Relaxed crystal structures

GeIrSe (P21), relaxed in r2SCAN:
{"group": "P2_1", "cell": {"a": 6.169, "b": 6.13, "c": 6.266, "beta": 113.96}, "sites": [["Ge", "2a", 0.1481, 0, 0.1282], ["Ge", "2a", 0.3451, 0.4939, 0.428], ["Ir", "2a", 0.2705, 0.1387, 0.5433], ["Ir", "2a", 0.2772, 0.6397, 0.0438], ["Se", "2a", 0.1537, 0.7526, 0.6241], ["Se", "2a", 0.3369, 0.2589, 0.9385]]}

TlHgSe (C2/m), relaxed in r2SCAN:
{"group": "C2/m", "cell": {"a": 11.69, "b": 4.255, "c": 7.278, "beta": 94.88}, "sites": [["Tl", "4i", 0.1153, 0, 0.3353], ["Hg", "4i", 0.3957, 0, 0.0662], ["Se", "4i", 0.2034, 0, 0.7589]]}

TlHgSe (P21/c), relaxed in r2SCAN:
{"group": "P2_1/c", "cell": {"a": 11.627, "b": 4.119, "c": 7.982, "beta": 81.7}, "sites": [["Tl", "4e", 0.382, 0.7729, 0.3944], ["Hg", "4e", 0.0939, 0.0969, -0.0974], ["Se", "4e", 0.2624, 0.2445, 0.1813]]}

SnIrSe (P21), relaxed in r2SCAN:
{"group": "P2_1", "cell": {"a": 6.455, "b": 6.382, "c": 6.549, "beta": 114.98}, "sites": [["Sn", "2a", 0.1453, 0, 0.1275], ["Sn", "2a", 0.3454, 0.4965, 0.4276], ["Ir", "2a", 0.2603, 0.1386, 0.5545], ["Ir", "2a", 0.2885, 0.6406, 0.0344], ["Se", "2a", 0.1483, 0.7605, 0.6297], ["Se", "2a", 0.3416, 0.2683, 0.9346]]}
